Relaxed structures from a DFT study of C on Si's site in GeSi3 (P-4m2)

They can include metastable forms and reference structures, such as a clean host or a free molecule. Learned potentials proposed many of the starting structures, and made any amorphous part.

A periodic cell (CGe12Si35), relaxed in r2SCAN:
48
Lattice="-3.8855 -7.7711 -5.4926 3.8855 -7.7711 5.4926 -7.7711 3.8855 5.4926" pbc="T T T"
Si -3.619 -5.816 -3.882
Si -1.97 -9.644 -2.761
Si -5.738 -5.804 -2.7
C -1.956 -5.824 -2.74
Si -1.956 -7.492 -1.616
Si -1.951 -4.16 -1.619
Si -1.91 -11.629 -1.368
Si -5.833 -7.775 -1.411
Si -5.86 -3.855 -1.354
Ge -3.843 -7.72 -0.073
Ge -0.056 -7.727 -0.07
Ge -3.838 -3.931 -0.072
Ge -3.877 -11.651 0.003
Ge 0.055 -11.691 0.079
Ge -11.601 -3.834 0.076
Ge -7.827 -3.833 0.078
Si -0.04 -1.983 1.35
Si -3.842 -9.677 1.359
Si 0.001 -9.677 1.374
Si -7.794 -5.831 1.394
Si -3.905 -5.827 1.394
Si -0.013 -5.842 1.413
Si -3.93 -1.978 1.354
Si -8.068 -1.944 1.599
Si -5.799 -9.689 2.729
Si -5.849 -5.819 2.747
Si -5.926 -1.963 2.722
Si -1.981 -1.948 2.727
Si -1.928 -9.711 2.754
Si -1.974 -5.848 2.768
Si 1.946 -5.827 2.766
Si -5.816 -11.643 4.077
Si -5.824 -7.76 4.091
Si -1.971 -7.797 4.133
Si 1.976 -7.791 4.129
Si -5.833 -3.878 4.088
Si -1.941 -3.887 4.081
Si -5.818 -0.024 4.07
Ge -7.82 -0.067 5.413
Ge 0.005 -7.77 5.504
Ge -3.882 -3.881 5.494
Ge -3.889 -0.009 5.497
Ge -3.936 -7.821 5.573
Si -3.855 -5.826 6.89
Si 0.077 -5.823 6.903
Si -3.881 -1.945 6.904
Si -5.805 -5.892 8.229
Si -1.899 -5.83 8.243

A periodic cell (CGe12Si35, charge -2), relaxed in r2SCAN:
48
Lattice="-3.8855 -7.7711 -5.4926 3.8855 -7.7711 5.4926 -7.7711 3.8855 5.4926" pbc="T T T"
Ge -3.86 -7.732 -5.41
Si -3.632 -5.864 -3.864
C -1.959 -5.816 -2.768
Si -1.984 -9.662 -2.732
Si -5.748 -5.801 -2.683
Si -2.075 -7.504 -1.687
Si -1.888 -4.147 -1.708
Si -1.877 -11.643 -1.377
Si -5.856 -7.776 -1.411
Si -5.847 -3.854 -1.338
Ge -0.131 -7.725 -0.114
Ge -3.777 -3.946 -0.092
Ge -3.852 -11.647 0.002
Ge -3.877 -7.744 -0.049
Ge -7.84 -3.812 0.09
Si -0.018 -9.672 1.348
Si -3.938 -1.99 1.337
Si -3.866 -9.672 1.391
Si -7.825 -5.834 1.401
Si -3.926 -5.843 1.397
Si -0.017 -5.832 1.381
Si -0.048 -1.989 1.365
Si -8.076 -1.873 1.607
Si -5.819 -9.696 2.728
Si -5.867 -5.821 2.742
Si -1.968 -5.83 2.743
Si -5.935 -1.952 2.716
Si -1.988 -1.952 2.722
Si -1.93 -9.721 2.754
Si 1.927 -5.817 2.772
Si -5.818 -0.014 4.045
Si -5.85 -11.643 4.07
Si -5.829 -7.754 4.064
Si -1.995 -7.786 4.087
Si 1.944 -7.79 4.112
Si -5.866 -3.872 4.082
Si -1.931 -3.884 4.07
Ge -7.817 -0.054 5.391
Ge -3.941 -7.817 5.542
Ge -0.027 -7.773 5.493
Ge -3.887 -3.881 5.492
Ge -3.909 0 5.501
Ge -7.697 -7.831 5.592
Si -3.879 -5.84 6.886
Si 0.071 -5.83 6.896
Si -3.904 -1.937 6.901
Si -5.828 -5.904 8.223
Si -1.908 -5.816 8.231

A periodic cell (CGe12Si35, charge -2, atomic moments summing to 0.5 μB), relaxed in r2SCAN:
48
Lattice="-3.8855 -7.7711 -5.4926 3.8855 -7.7711 5.4926 -7.7711 3.8855 5.4926" pbc="T T T"
Si -3.607 -5.827 -3.854
Si -1.964 -9.654 -2.727
Si -5.717 -5.809 -2.685
C -1.939 -5.822 -2.742
Si -1.955 -7.503 -1.663
Si -1.936 -4.152 -1.667
Si -1.884 -11.641 -1.368
Si -5.813 -7.777 -1.401
Si -5.845 -3.86 -1.346
Ge -3.81 -7.722 -0.059
Ge -0.06 -7.727 -0.072
Ge -3.804 -3.936 -0.066
Ge -3.851 -11.648 0.016
Ge -7.76 -7.777 0.022
Ge -11.577 -3.84 0.107
Ge -7.814 -3.824 0.096
Si -3.831 -9.67 1.379
Si 0.015 -9.672 1.384
Si -7.798 -5.829 1.415
Si -3.899 -5.825 1.41
Si 0.006 -5.837 1.415
Si -3.922 -1.991 1.366
Si -0.03 -1.995 1.372
Si -8.057 -1.938 1.624
Si -5.781 -9.697 2.738
Si -5.912 -1.959 2.739
Si -1.966 -1.95 2.74
Si -1.909 -9.714 2.767
Si -5.837 -5.824 2.758
Si -1.951 -5.846 2.771
Si 1.961 -5.833 2.791
Si -5.807 -11.644 4.077
Si -5.811 -7.762 4.088
Si -1.957 -7.794 4.127
Si 2.005 -7.793 4.129
Si -5.824 -3.882 4.092
Si -1.924 -3.889 4.081
Si -5.809 -0.019 4.07
Ge -7.82 -0.063 5.41
Ge 0.028 -7.777 5.511
Ge -3.866 -3.886 5.51
Ge -7.692 -7.814 5.597
Ge -3.917 -7.825 5.585
Si -3.854 -5.827 6.909
Si 0.094 -5.827 6.911
Si -3.872 -1.949 6.918
Si -5.795 -5.887 8.257
Si -1.883 -5.826 8.251

A periodic cell (CGe12Si35, charge -1, atomic moments summing to 0.2 μB), relaxed in r2SCAN:
48
Lattice="-3.8855 -7.7711 -5.4926 3.8855 -7.7711 5.4926 -7.7711 3.8855 5.4926" pbc="T T T"
Ge -3.841 -7.723 -5.408
Si -3.62 -5.834 -3.874
Si -1.968 -9.653 -2.735
Si -5.738 -5.802 -2.693
C -1.953 -5.82 -2.745
Si -1.92 -4.148 -1.655
Si -1.997 -7.499 -1.648
Si -1.888 -11.637 -1.372
Si -5.84 -7.776 -1.412
Si -5.851 -3.856 -1.344
Ge -3.853 -7.73 -0.066
Ge -0.083 -7.725 -0.085
Ge -3.807 -3.937 -0.081
Ge -3.858 -11.649 0.005
Ge 0.067 -11.698 0.094
Ge -7.83 -3.828 0.088
Si -3.924 -1.986 1.348
Si -3.846 -9.672 1.371
Si 0 -9.67 1.369
Si -7.804 -5.837 1.401
Si -3.907 -5.835 1.393
Si -0.006 -5.836 1.402
Si -0.033 -1.987 1.36
Si -8.067 -1.918 1.601
Si -5.802 -9.693 2.733
Si -5.851 -5.822 2.748
Si -5.923 -1.96 2.721
Si -1.977 -1.954 2.729
Si -1.926 -9.714 2.759
Si -1.966 -5.842 2.762
Si 1.945 -5.82 2.779
Si -5.827 -11.643 4.079
Si -5.822 -7.759 4.084
Si -1.979 -7.794 4.122
Si 1.965 -7.787 4.12
Si -5.841 -3.877 4.087
Si -1.931 -3.888 4.081
Si -5.814 -0.02 4.062
Ge -7.814 -0.059 5.41
Ge -0.003 -7.772 5.503
Ge -3.879 -3.881 5.497
Ge -3.894 -0.008 5.502
Ge -3.937 -7.819 5.568
Si -3.863 -5.832 6.893
Si 0.079 -5.825 6.9
Si -3.886 -1.942 6.907
Si -5.811 -5.894 8.243
Si -1.899 -5.824 8.243

A periodic cell (CGe12Si35), relaxed in r2SCAN:
48
Lattice="-3.8855 -7.7711 -5.4926 3.8855 -7.7711 5.4926 -7.7711 3.8855 5.4926" pbc="T T T"
Ge -3.872 -7.544 -5.293
Si -5.523 -5.825 -2.936
Si -2.216 -5.84 -2.949
Si -1.941 -9.75 -2.724
Si -5.771 -7.725 -1.484
Si -2.001 -7.741 -1.486
Si -5.759 -3.931 -1.482
Si -1.999 -3.931 -1.485
Si -1.897 -11.697 -1.344
Ge -7.74 -7.745 -0.053
Ge -7.727 -3.912 -0.056
Ge -3.887 -7.785 0.001
Ge -0.036 -7.788 -0.046
Ge -3.889 -3.896 0.014
Ge 0.014 -11.889 0.198
C 0.013 -13.605 1.435
Si 0.029 -9.754 1.415
Si -3.864 -9.724 1.406
Si -3.911 -5.852 1.417
Si -7.785 -5.83 1.385
Si -0.005 -5.829 1.38
Si -7.869 -1.968 1.361
Si -3.926 -1.939 1.399
Si -0.023 -1.908 1.412
Si -1.947 -5.825 2.738
Si -5.904 -1.948 2.733
Si -5.812 -9.715 2.753
Si -1.915 -9.708 2.755
Si -5.871 -5.862 2.78
Si -1.972 -1.946 2.754
Si -5.858 -11.616 4.148
Si -5.861 -7.816 4.149
Si -1.935 -7.76 4.086
Si -5.839 -3.891 4.077
Si -1.948 -3.89 4.089
Si -5.829 0 4.068
Si 1.989 -7.706 4.155
Ge -7.802 0.013 5.442
Ge -3.878 -7.768 5.498
Ge -0.004 -7.745 5.51
Ge -3.893 -3.885 5.497
Ge 0.002 -3.894 5.495
Si -3.847 -5.824 6.909
Si 0.109 -5.809 6.924
Si -3.856 -1.921 6.869
Si -5.814 -1.927 8.225
Si -5.786 -5.788 8.285
Si -1.897 -5.796 8.276

A periodic cell (CGe24Si71), relaxed in r2SCAN:
96
Lattice="7.7711 0 -10.9852 3.8855 11.6566 -5.4926 7.7711 3.8855 10.9852" pbc="T T T"
Si 9.712 5.831 -13.728
Si 13.595 11.94 -12.577
Si 9.707 7.781 -12.396
Si 9.714 11.661 -12.387
Ge 11.657 7.778 -10.997
Ge 11.697 11.713 -11.048
Ge 7.816 0.051 -10.915
Ge 7.811 3.825 -10.93
Si 7.77 5.814 -9.597
Si 11.659 5.83 -9.593
Si 7.771 9.711 -9.587
Si 11.665 9.747 -9.62
Si 15.559 13.609 -9.57
Si 8.049 1.942 -9.39
Si 9.714 5.726 -8.258
Si 13.588 9.721 -8.254
Si 5.929 1.941 -8.233
C 9.709 1.943 -8.237
Si 5.833 9.712 -8.237
Si 9.709 9.71 -8.238
Si 9.709 3.606 -7.089
Si 5.828 3.88 -6.897
Si 9.716 7.711 -6.912
Si 5.82 7.763 -6.903
Si 13.593 7.772 -6.909
Si 5.82 11.653 -6.89
Si 9.677 11.664 -6.851
Si 13.588 11.659 -6.9
Ge 7.811 3.827 -5.557
Ge 11.604 3.83 -5.561
Ge 7.768 7.757 -5.504
Ge 11.651 7.76 -5.5
Ge 11.648 11.645 -5.484
Ge 15.531 11.656 -5.494
Ge 7.712 11.698 -5.424
Si 3.869 1.944 -4.093
Si 7.758 1.942 -4.081
Si 3.881 5.827 -4.09
Si 7.78 5.788 -4.126
Si 11.622 5.791 -4.133
Si 3.879 9.718 -4.094
Si 7.766 9.705 -4.099
Si 11.661 9.694 -4.076
Si 15.541 9.712 -4.089
Si 11.571 13.595 -4.093
Si 15.505 13.596 -4.088
Si 9.702 5.818 -2.759
Si 13.581 5.806 -2.77
Si 5.826 9.817 -2.761
Si 13.541 13.599 -2.753
Si 17.466 13.609 -2.756
Si 5.81 1.939 -2.737
Si 9.715 1.946 -2.75
Si 5.822 5.829 -2.746
Si 9.708 9.711 -2.746
Si 13.614 9.688 -2.722
Si 1.937 3.885 -1.402
Si 5.792 3.871 -1.366
Si 9.709 3.884 -1.401
Si 13.628 3.912 -1.364
Si 13.616 7.724 -1.379
Si 5.831 7.829 -1.423
Si 9.713 7.763 -1.41
Si 9.707 11.659 -1.402
Si 13.591 11.655 -1.408
Ge 7.724 11.721 -0.064
Ge 7.76 3.885 0.002
Ge 11.659 3.884 0.002
Ge 7.766 7.773 -0.01
Ge 11.659 7.765 -0.001
Ge 11.652 11.657 -0.001
Ge 15.536 11.653 -0.005
Ge 3.829 3.841 0.065
Si 7.732 9.748 1.348
Si 7.792 5.83 1.404
Si 11.723 5.825 1.402
Si 11.647 9.714 1.398
Si 11.662 13.597 1.407
Si 3.6 1.943 1.592
Si 5.835 5.824 2.742
Si 9.755 5.833 2.742
Si 9.683 9.733 2.713
Si 13.597 9.706 2.738
Si 5.715 1.942 2.756
Si 9.735 13.617 2.774
Si 5.821 3.881 4.092
Si 9.71 3.886 4.084
Si 9.702 7.785 4.073
Si 9.708 11.656 4.087
Ge 7.769 3.88 5.488
Ge 11.653 3.886 5.49
Ge 7.763 7.774 5.485
Ge 11.648 7.775 5.484
Ge 11.651 11.656 5.493
Si 7.763 5.824 6.885
Si 9.7 5.826 8.241

A periodic cell (CGe12Si35), relaxed in HSE06:
48
Lattice="-3.8855 -7.7711 -5.4926 3.8855 -7.7711 5.4926 -7.7711 3.8855 5.4926" pbc="T T T"
Si -3.619 -5.816 -3.882
Si -1.97 -9.644 -2.761
Si -5.738 -5.804 -2.7
C -1.956 -5.824 -2.74
Si -1.956 -7.492 -1.616
Si -1.951 -4.16 -1.619
Si -1.91 -11.629 -1.368
Si -5.833 -7.775 -1.411
Si -5.86 -3.855 -1.354
Ge -3.843 -7.72 -0.073
Ge -0.056 -7.727 -0.07
Ge -3.838 -3.931 -0.072
Ge -3.877 -11.651 0.003
Ge 0.055 -11.691 0.079
Ge -11.601 -3.834 0.076
Ge -7.827 -3.833 0.078
Si -0.04 -1.983 1.35
Si -3.842 -9.677 1.359
Si 0.001 -9.677 1.374
Si -7.794 -5.831 1.394
Si -3.905 -5.827 1.394
Si -0.013 -5.842 1.413
Si -3.93 -1.978 1.354
Si -8.068 -1.944 1.599
Si -5.799 -9.689 2.729
Si -5.849 -5.819 2.747
Si -5.926 -1.963 2.722
Si -1.981 -1.948 2.727
Si -1.928 -9.711 2.754
Si -1.974 -5.848 2.768
Si 1.946 -5.827 2.766
Si -5.816 -11.643 4.077
Si -5.824 -7.76 4.091
Si -1.971 -7.797 4.133
Si 1.976 -7.791 4.129
Si -5.833 -3.878 4.088
Si -1.941 -3.887 4.081
Si -5.818 -0.024 4.07
Ge -7.82 -0.067 5.413
Ge 0.005 -7.77 5.504
Ge -3.882 -3.881 5.494
Ge -3.889 -0.009 5.497
Ge -3.936 -7.821 5.573
Si -3.855 -5.826 6.89
Si 0.077 -5.823 6.903
Si -3.881 -1.945 6.904
Si -5.805 -5.892 8.229
Si -1.899 -5.83 8.243

A periodic cell (CGe12Si35, charge -2, net moment 2 μB), relaxed in HSE06:
48
Lattice="-3.8855 -7.7711 -5.4926 3.8855 -7.7711 5.4926 -7.7711 3.8855 5.4926" pbc="T T T"
Si -3.603 -5.828 -3.861
Si -1.954 -9.656 -2.722
Si -5.718 -5.815 -2.693
Si -1.955 -7.504 -1.66
Si -1.942 -4.151 -1.663
Si -1.888 -11.647 -1.366
Si -5.811 -7.776 -1.395
Si -5.847 -3.864 -1.352
Ge -3.811 -7.726 -0.055
Ge -0.058 -7.729 -0.07
Ge -3.817 -3.932 -0.065
Ge -3.854 -11.648 0.012
Ge -7.76 -7.776 0.021
Ge -11.578 -3.844 0.103
Ge -7.814 -3.831 0.093
Si -3.833 -9.675 1.381
Si 0.018 -9.674 1.383
Si -7.793 -5.83 1.414
Si -3.897 -5.825 1.405
Si 0.007 -5.836 1.409
Si -3.916 -1.988 1.37
Si -0.02 -1.991 1.376
Si -8.056 -1.938 1.617
Si -5.785 -9.698 2.737
Si -5.911 -1.957 2.74
Si -1.958 -1.949 2.741
Si -1.908 -9.71 2.766
Si -5.833 -5.824 2.757
Si -1.949 -5.845 2.768
Si 1.961 -5.834 2.787
C -9.707 -1.937 2.75
Si -5.807 -11.646 4.08
Si -5.811 -7.763 4.091
Si -1.952 -7.792 4.132
Si 2.006 -7.787 4.13
Si -5.826 -3.882 4.095
Si -1.929 -3.889 4.086
Si -5.813 -0.019 4.08
Ge -7.824 -0.057 5.415
Ge 0.033 -7.779 5.511
Ge -3.871 -3.887 5.51
Ge -7.694 -7.812 5.593
Ge -3.917 -7.816 5.582
Si -3.859 -5.823 6.911
Si 0.088 -5.826 6.905
Si -3.873 -1.948 6.912
Si -5.796 -5.884 8.262
Si -1.886 -5.828 8.251

A periodic cell (CGe12Si35, charge -1, net moment 1 μB), relaxed in HSE06:
48
Lattice="-3.8855 -7.7711 -5.4926 3.8855 -7.7711 5.4926 -7.7711 3.8855 5.4926" pbc="T T T"
Ge -3.838 -7.727 -5.41
Si -3.617 -5.835 -3.877
Si -1.966 -9.655 -2.737
Si -5.74 -5.81 -2.701
C -1.949 -5.821 -2.746
Si -1.993 -7.499 -1.642
Si -1.922 -4.15 -1.649
Si -1.892 -11.641 -1.371
Si -5.837 -7.775 -1.403
Si -5.854 -3.861 -1.352
Ge -3.851 -7.73 -0.063
Ge -0.078 -7.725 -0.081
Ge -3.819 -3.934 -0.081
Ge -3.862 -11.649 0
Ge 0.063 -11.696 0.09
Ge -7.828 -3.831 0.084
Si -3.92 -1.983 1.348
Si -3.849 -9.676 1.369
Si -0.003 -9.674 1.367
Si -7.801 -5.834 1.401
Si -3.903 -5.833 1.39
Si -0.004 -5.835 1.4
Si -0.031 -1.983 1.362
Si -8.062 -1.917 1.599
Si -5.803 -9.693 2.733
Si -5.847 -5.823 2.746
Si -5.918 -1.958 2.726
Si -1.974 -1.951 2.731
Si -1.929 -9.71 2.758
Si -1.963 -5.841 2.762
Si 1.948 -5.823 2.774
Si -5.826 -11.645 4.082
Si -5.825 -7.758 4.087
Si -1.974 -7.792 4.127
Si 1.97 -7.786 4.125
Si -5.842 -3.879 4.09
Si -1.938 -3.887 4.085
Si -5.821 -0.018 4.07
Ge -7.817 -0.056 5.415
Ge 0.003 -7.772 5.502
Ge -3.884 -3.882 5.5
Ge -3.895 -0.003 5.5
Ge -3.938 -7.813 5.565
Si -3.868 -5.831 6.895
Si 0.073 -5.824 6.895
Si -3.884 -1.939 6.902
Si -5.816 -5.894 8.241
Si -1.902 -5.825 8.242

A periodic cell (CGe12Si35), relaxed in DD-RSH-CAM:
48
Lattice="-3.8855 -7.7711 -5.4926 3.8855 -7.7711 5.4926 -7.7711 3.8855 5.4926" pbc="T T T"
Si -3.619 -5.816 -3.882
Si -1.97 -9.644 -2.761
Si -5.738 -5.804 -2.7
C -1.956 -5.824 -2.74
Si -1.956 -7.492 -1.616
Si -1.951 -4.16 -1.619
Si -1.91 -11.629 -1.368
Si -5.833 -7.775 -1.411
Si -5.86 -3.855 -1.354
Ge -3.843 -7.72 -0.073
Ge -0.056 -7.727 -0.07
Ge -3.838 -3.931 -0.072
Ge -3.877 -11.651 0.003
Ge 0.055 -11.691 0.079
Ge -11.601 -3.834 0.076
Ge -7.827 -3.833 0.078
Si -0.04 -1.983 1.35
Si -3.842 -9.677 1.359
Si 0.001 -9.677 1.374
Si -7.794 -5.831 1.394
Si -3.905 -5.827 1.394
Si -0.013 -5.842 1.413
Si -3.93 -1.978 1.354
Si -8.068 -1.944 1.599
Si -5.799 -9.689 2.729
Si -5.849 -5.819 2.747
Si -5.926 -1.963 2.722
Si -1.981 -1.948 2.727
Si -1.928 -9.711 2.754
Si -1.974 -5.848 2.768
Si 1.946 -5.827 2.766
Si -5.816 -11.643 4.077
Si -5.824 -7.76 4.091
Si -1.971 -7.797 4.133
Si 1.976 -7.791 4.129
Si -5.833 -3.878 4.088
Si -1.941 -3.887 4.081
Si -5.818 -0.024 4.07
Ge -7.82 -0.067 5.413
Ge 0.005 -7.77 5.504
Ge -3.882 -3.881 5.494
Ge -3.889 -0.009 5.497
Ge -3.936 -7.821 5.573
Si -3.855 -5.826 6.89
Si 0.077 -5.823 6.903
Si -3.881 -1.945 6.904
Si -5.805 -5.892 8.229
Si -1.899 -5.83 8.243

A periodic cell (CGe12Si35, charge -2, net moment 2 μB), relaxed in DD-RSH-CAM:
48
Lattice="-3.8855 -7.7711 -5.4926 3.8855 -7.7711 5.4926 -7.7711 3.8855 5.4926" pbc="T T T"
Si -3.607 -5.827 -3.854
Si -1.964 -9.654 -2.727
Si -5.717 -5.809 -2.685
C -1.939 -5.822 -2.742
Si -1.955 -7.503 -1.663
Si -1.936 -4.152 -1.667
Si -1.884 -11.641 -1.368
Si -5.813 -7.777 -1.401
Si -5.845 -3.86 -1.346
Ge -3.81 -7.722 -0.059
Ge -0.06 -7.727 -0.072
Ge -3.804 -3.936 -0.066
Ge -3.851 -11.648 0.016
Ge -7.76 -7.777 0.022
Ge -11.577 -3.84 0.107
Ge -7.814 -3.824 0.096
Si -3.831 -9.67 1.379
Si 0.015 -9.672 1.384
Si -7.798 -5.829 1.415
Si -3.899 -5.825 1.41
Si 0.006 -5.837 1.415
Si -3.922 -1.991 1.366
Si -0.03 -1.995 1.372
Si -8.057 -1.938 1.624
Si -5.781 -9.697 2.738
Si -5.912 -1.959 2.739
Si -1.966 -1.95 2.74
Si -1.909 -9.714 2.767
Si -5.837 -5.824 2.758
Si -1.951 -5.846 2.771
Si 1.961 -5.833 2.791
Si -5.807 -11.644 4.077
Si -5.811 -7.762 4.088
Si -1.957 -7.794 4.127
Si 2.005 -7.793 4.129
Si -5.824 -3.882 4.092
Si -1.924 -3.889 4.081
Si -5.809 -0.019 4.07
Ge -7.82 -0.063 5.41
Ge 0.028 -7.777 5.511
Ge -3.866 -3.886 5.51
Ge -7.692 -7.814 5.597
Ge -3.917 -7.825 5.585
Si -3.854 -5.827 6.909
Si 0.094 -5.827 6.911
Si -3.872 -1.949 6.918
Si -5.795 -5.887 8.257
Si -1.883 -5.826 8.251

A periodic cell (CGe12Si35, charge -1, net moment 1 μB), relaxed in DD-RSH-CAM:
48
Lattice="-3.8855 -7.7711 -5.4926 3.8855 -7.7711 5.4926 -7.7711 3.8855 5.4926" pbc="T T T"
Ge -3.841 -7.723 -5.408
Si -3.62 -5.834 -3.874
Si -1.968 -9.653 -2.735
Si -5.738 -5.802 -2.693
C -1.953 -5.82 -2.745
Si -1.92 -4.148 -1.655
Si -1.997 -7.499 -1.648
Si -1.888 -11.637 -1.372
Si -5.84 -7.776 -1.412
Si -5.851 -3.856 -1.344
Ge -3.853 -7.73 -0.066
Ge -0.083 -7.725 -0.085
Ge -3.807 -3.937 -0.081
Ge -3.858 -11.649 0.005
Ge 0.067 -11.698 0.094
Ge -7.83 -3.828 0.088
Si -3.924 -1.986 1.348
Si -3.846 -9.672 1.371
Si 0 -9.67 1.369
Si -7.804 -5.837 1.401
Si -3.907 -5.835 1.393
Si -0.006 -5.836 1.402
Si -0.033 -1.987 1.36
Si -8.067 -1.918 1.601
Si -5.802 -9.693 2.733
Si -5.851 -5.822 2.748
Si -5.923 -1.96 2.721
Si -1.977 -1.954 2.729
Si -1.926 -9.714 2.759
Si -1.966 -5.842 2.762
Si 1.945 -5.82 2.779
Si -5.827 -11.643 4.079
Si -5.822 -7.759 4.084
Si -1.979 -7.794 4.122
Si 1.965 -7.787 4.12
Si -5.841 -3.877 4.087
Si -1.931 -3.888 4.081
Si -5.814 -0.02 4.062
Ge -7.814 -0.059 5.41
Ge -0.003 -7.772 5.503
Ge -3.879 -3.881 5.497
Ge -3.894 -0.008 5.502
Ge -3.937 -7.819 5.568
Si -3.863 -5.832 6.893
Si 0.079 -5.825 6.9
Si -3.886 -1.942 6.907
Si -5.811 -5.894 8.243
Si -1.899 -5.824 8.243
